Relaxed structures: P-31m BaSb2O6(11-20) on R-3m MgB9N(0001)

1 cell of BaSb2O6(11-20) on 2 of MgB9N(0001), with [0001] along [1-210]; the film is strained by +3.1% and −4.9% in the plane and −0.1% along its normal. The learned potential PET-MAD placed the film on the substrate, for up to three pairs of terminations. DFT then relaxed up to 6 Å on each side of the interface, with the rest of the substrate held and the rest of the film rigid, and the same atoms of each slab alone.

The interface (108 B, 7 Ba, 12 Mg, 12 N, 42 O and 14 Sb atoms), relaxed in r2SCAN+rVV10:
195
Lattice="5.4759 0 0 0 9.4845 0 0 0 51.84" pbc="T T F"
Mg 5.45 0.011 6.791
Mg 2.712 4.754 6.791
B 2.739 0.655 6.901
B 1.937 2.05 6.9
B 3.545 2.05 6.888
B 0.001 5.397 6.901
B 0.807 6.793 6.888
B 4.675 6.793 6.9
B 0.871 2.66 8.04
B 4.604 2.657 8.039
B 0 4.17 8.039
B 1.866 7.399 8.039
B 3.608 7.402 8.04
B 2.738 8.912 8.039
N 0.001 0 8.856
N 2.739 4.742 8.856
B 0.001 1.488 9.127
B 1.45 3.998 9.128
B 4.028 3.998 9.126
B 2.739 6.231 9.127
B 1.29 8.74 9.126
B 4.188 8.74 9.128
B 2.738 0.099 9.739
B 1.456 2.321 9.739
B 4.023 2.322 9.739
B 0 4.841 9.739
B 1.285 7.064 9.739
B 4.194 7.063 9.739
N 2.739 1.581 10.087
N 0.001 6.323 10.087
B 0.001 2.143 10.79
B 0.884 3.672 10.789
B 4.594 3.671 10.789
B 2.739 6.886 10.79
B 1.856 8.414 10.789
B 3.622 8.414 10.789
B 0 1.006 12.038
B 1.867 4.239 12.038
B 3.609 4.239 12.038
B 2.738 5.748 12.038
B 0.871 8.981 12.038
B 4.604 8.981 12.038
Mg 2.738 1.581 12.18
Mg 0 6.323 12.18
Mg 0 3.162 13.341
Mg 2.738 7.904 13.341
B 0.871 0.503 13.482
B 4.604 0.503 13.482
B 2.738 3.736 13.482
B 1.867 5.245 13.482
B 3.609 5.245 13.482
B 0 8.478 13.482
B 1.853 1.07 14.737
B 3.623 1.07 14.737
B 2.738 2.603 14.737
B 0.885 5.812 14.737
B 4.591 5.812 14.737
B 0 7.345 14.737
N 0 3.162 15.426
N 2.738 7.904 15.426
B 1.283 2.421 15.766
B 4.193 2.421 15.766
B 0 4.643 15.766
B 1.455 7.163 15.766
B 4.021 7.163 15.766
B 2.738 9.385 15.766
B 1.283 0.741 16.409
B 4.193 0.741 16.409
B 2.738 3.26 16.409
B 1.455 5.483 16.409
B 4.021 5.483 16.409
B 0 8.003 16.409
N 0 0 16.749
N 2.738 4.742 16.749
B 2.738 0.559 17.438
B 1.853 2.092 17.438
B 3.623 2.092 17.438
B 0 5.301 17.438
B 0.885 6.834 17.438
B 4.591 6.834 17.438
B 0.871 2.658 18.693
B 4.604 2.658 18.693
B 0 4.168 18.693
B 1.867 7.401 18.693
B 3.609 7.401 18.693
B 2.738 8.91 18.693
Mg 0 0 18.834
Mg 2.738 4.742 18.834
Mg 2.738 1.581 19.995
Mg 0 6.323 19.995
B 0 2.155 20.137
B 0.871 3.665 20.137
B 4.604 3.665 20.137
B 2.738 6.898 20.137
B 1.867 8.407 20.137
B 3.609 8.407 20.137
B 5.473 1.024 21.389
B 1.851 4.229 21.4
B 3.621 4.227 21.397
B 2.734 5.755 21.392
B 0.873 8.977 21.38
B 4.589 8.982 21.373
N 2.724 1.584 22.084
N 5.474 6.319 22.08
B 1.441 0.833 22.428
B 4.009 0.845 22.41
B 2.732 3.064 22.429
B 1.28 5.576 22.439
B 4.191 5.584 22.426
B 5.462 7.804 22.404
B 1.431 8.638 23.05
B 3.997 8.645 23.019
B 5.468 1.677 23.068
B 1.284 3.899 23.089
B 4.203 3.912 23.071
B 2.731 6.415 23.059
N 2.718 7.901 23.332
N 0.002 3.157 23.392
B 0.866 0.475 24.108
B 4.536 0.511 24.086
B 2.758 3.726 24.127
B 1.857 5.267 24.135
B 3.63 5.284 24.116
B 5.423 8.453 24.075
B 3.089 2.436 25.125
B 5.429 7.322 25.314
B 3.489 0.963 25.408
B 1.767 1.078 25.425
B 0.924 5.85 25.427
B 4.636 5.865 25.356
Mg 2.991 8.003 25.354
Mg 5.385 3.044 25.481
O 1.226 7.165 26.134
O 0.015 4.934 26.178
O 1.039 1.723 26.454
Sb 2.711 2.862 27.936
Sb 2.992 5.964 27.982
Ba 0.11 9.182 27.955
O 3.79 1.438 28.875
O 3.819 4.379 28.851
O 4.002 7.361 29.017
O 1.732 6.344 29.543
O 1.574 2.432 29.579
O 1.674 9.13 30.061
Sb 2.782 1.233 30.608
Sb 2.828 7.593 30.63
Ba 0.147 4.446 30.686
O 3.912 9.176 31.204
O 3.935 2.555 31.588
O 3.976 6.289 31.639
O 1.737 1.529 32.278
O 1.738 7.259 32.261
O 1.782 4.398 32.687
Sb 2.891 2.831 33.271
Sb 2.892 5.966 33.27
Ba 0.153 9.141 33.271
O 4.001 4.398 33.854
O 3.996 1.5 34.288
O 3.995 7.297 34.288
O 1.788 2.556 34.909
O 1.788 6.241 34.908
O 1.782 9.141 35.342
Sb 2.892 1.224 35.925
Ba 0.153 4.399 35.926
Sb 2.891 7.573 35.926
O 4.001 9.141 36.509
O 3.995 2.554 36.943
O 3.996 6.243 36.943
O 1.788 1.499 37.563
O 1.788 7.298 37.564
O 1.782 4.398 37.997
Sb 2.891 2.831 38.581
Sb 2.892 5.966 38.58
Ba 0.153 9.141 38.581
O 4.001 4.398 39.164
O 3.996 1.5 39.598
O 3.995 7.297 39.598
O 1.775 2.535 40.215
O 1.775 6.261 40.215
O 1.748 9.14 40.721
Sb 2.889 1.221 41.24
Sb 2.888 7.575 41.24
Ba 0.319 4.398 41.383
O 3.998 9.14 41.868
O 4.147 2.501 42.114
O 4.148 6.297 42.115
O 1.879 1.642 42.926
O 1.877 7.151 42.925
O 2.013 4.397 43.698
Sb 3.285 2.84 43.837
Sb 3.284 5.954 43.838
Ba 0.035 9.137 44.029
O 4.503 4.398 44.126
O 3.926 1.553 45.005
O 3.917 7.24 45.01

The slab of R-3m MgB9N(0001) alone (108 B, 12 Mg and 12 N atoms), relaxed in r2SCAN+rVV10:
132
Lattice="5.4759 0 0 0 9.4845 0 0 0 32" pbc="T T F"
Mg 5.45 0.011 6.716
Mg 2.712 4.754 6.716
B 2.739 0.655 6.825
B 1.937 2.05 6.824
B 3.545 2.05 6.812
B 0.001 5.397 6.825
B 0.807 6.793 6.812
B 4.675 6.793 6.824
B 0.871 2.66 7.965
B 4.604 2.657 7.964
B 0 4.17 7.964
B 1.866 7.399 7.964
B 3.608 7.402 7.965
B 2.738 8.912 7.964
N 0.001 0 8.781
N 2.739 4.742 8.781
B 0.001 1.488 9.052
B 1.45 3.998 9.053
B 4.028 3.998 9.05
B 2.739 6.231 9.052
B 1.29 8.74 9.05
B 4.188 8.74 9.053
B 2.738 0.099 9.664
B 1.456 2.321 9.664
B 4.023 2.322 9.664
B 0 4.841 9.664
B 1.285 7.064 9.664
B 4.194 7.063 9.664
N 2.739 1.581 10.012
N 0.001 6.323 10.012
B 0.001 2.143 10.714
B 0.884 3.672 10.714
B 4.594 3.671 10.714
B 2.739 6.886 10.714
B 1.856 8.414 10.714
B 3.622 8.414 10.714
B 0 1.006 11.963
B 1.867 4.239 11.963
B 3.609 4.239 11.963
B 2.738 5.748 11.963
B 0.871 8.981 11.963
B 4.604 8.981 11.963
Mg 2.738 1.581 12.105
Mg 0 6.323 12.105
Mg 0 3.162 13.266
Mg 2.738 7.904 13.266
B 0.871 0.503 13.407
B 4.604 0.503 13.407
B 2.738 3.736 13.407
B 1.867 5.245 13.407
B 3.609 5.245 13.407
B 0 8.478 13.407
B 1.853 1.07 14.662
B 3.623 1.07 14.662
B 2.738 2.603 14.662
B 0.885 5.812 14.662
B 4.591 5.812 14.662
B 0 7.345 14.662
N 0 3.162 15.351
N 2.738 7.904 15.351
B 1.283 2.421 15.691
B 4.193 2.421 15.691
B 0 4.643 15.691
B 1.455 7.163 15.691
B 4.021 7.163 15.691
B 2.738 9.385 15.691
B 1.283 0.741 16.334
B 4.193 0.741 16.334
B 2.738 3.26 16.334
B 1.455 5.483 16.334
B 4.021 5.483 16.334
B 0 8.003 16.334
N 0 0 16.674
N 2.738 4.742 16.674
B 2.738 0.559 17.363
B 1.853 2.092 17.363
B 3.623 2.092 17.363
B 0 5.301 17.363
B 0.885 6.834 17.363
B 4.591 6.834 17.363
B 0.871 2.658 18.618
B 4.604 2.658 18.618
B 0 4.168 18.618
B 1.867 7.401 18.618
B 3.609 7.401 18.618
B 2.738 8.91 18.618
Mg 0 0 18.759
Mg 2.738 4.742 18.759
Mg 2.738 1.581 19.92
Mg 0 6.323 19.92
B 0 2.155 20.062
B 0.871 3.665 20.062
B 4.604 3.665 20.062
B 2.738 6.898 20.062
B 1.867 8.407 20.062
B 3.609 8.407 20.062
B 0.003 1.023 21.316
B 1.856 4.23 21.32
B 3.623 4.229 21.325
B 2.736 5.76 21.313
B 0.883 8.979 21.305
B 4.595 8.981 21.3
N 2.737 1.581 22.025
N 5.472 6.322 21.996
B 1.284 5.585 22.334
B 4.187 5.583 22.346
B 0 7.804 22.314
B 1.454 0.833 22.364
B 4.023 0.844 22.351
B 2.744 3.065 22.372
B 4.014 8.647 22.942
B 0.003 1.672 22.977
B 1.286 3.9 22.999
B 4.196 3.904 23.004
B 2.727 6.429 22.988
B 1.448 8.632 22.97
N 0.005 3.155 23.297
N 2.734 7.908 23.271
B 4.596 0.508 24.048
B 1.838 5.267 24.036
B 3.639 5.28 24.027
B 5.463 8.44 24.003
B 0.887 0.476 24.068
B 2.752 3.741 24.078
B 0.541 5.574 25.022
B 5.142 7.154 24.982
B 1.935 1.109 25.243
B 3.567 1.154 25.237
B 2.721 2.525 25.225
Mg 5.471 2.708 25.343
Mg 3.009 8.398 25.263
B 4.553 5.817 25.464

The strained slab of P-31m BaSb2O6(11-20) alone (7 Ba, 42 O and 14 Sb atoms), relaxed in r2SCAN+rVV10:
63
Lattice="5.4759 0 0 0 9.4845 0 0 0 32" pbc="T T F"
O 1.768 1.567 6.955
O 1.771 7.229 6.953
O 1.194 4.398 7.873
Ba 0.179 9.139 7.92
Sb 2.419 2.845 8.114
Sb 2.419 5.951 8.113
O 3.692 4.398 8.204
O 3.845 1.666 9
O 3.845 7.13 9
O 1.586 2.5 9.85
O 1.585 6.299 9.848
O 1.755 9.141 10.045
Ba 5.374 4.399 10.514
Sb 2.854 1.215 10.688
Sb 2.854 7.582 10.688
O 4.024 9.14 11.142
O 3.944 2.543 11.706
O 3.943 6.254 11.705
O 1.79 1.418 12.358
O 1.79 7.378 12.357
O 1.709 4.398 12.752
Sb 2.818 2.831 13.336
Sb 2.819 5.966 13.335
Ba 0.08 9.141 13.336
O 3.928 4.398 13.919
O 3.922 1.5 14.353
O 3.922 7.296 14.353
O 1.715 2.556 14.975
O 1.715 6.241 14.973
O 1.709 9.14 15.407
Sb 2.819 1.224 15.99
Ba 0.08 4.399 15.991
Sb 2.818 7.573 15.991
O 3.928 9.141 16.574
O 3.922 2.554 17.008
O 3.922 6.242 17.008
O 1.715 1.499 17.628
O 1.715 7.298 17.63
O 1.709 4.398 18.062
Sb 2.818 2.831 18.646
Sb 2.819 5.966 18.645
Ba 0.08 9.141 18.646
O 3.928 4.398 19.229
O 3.922 1.5 19.663
O 3.922 7.296 19.663
O 1.702 2.534 20.28
O 1.702 6.261 20.28
O 1.675 9.14 20.786
Sb 2.816 1.221 21.306
Sb 2.815 7.575 21.305
Ba 0.245 4.398 21.449
O 3.925 9.14 21.933
O 4.074 2.501 22.179
O 4.074 6.297 22.18
O 1.805 1.642 22.991
O 1.803 7.151 22.99
O 1.94 4.397 23.763
Sb 3.212 2.84 23.903
Sb 3.211 5.954 23.903
Ba 5.438 9.137 24.095
O 4.43 4.398 24.192
O 3.852 1.553 25.07
O 3.843 7.24 25.075
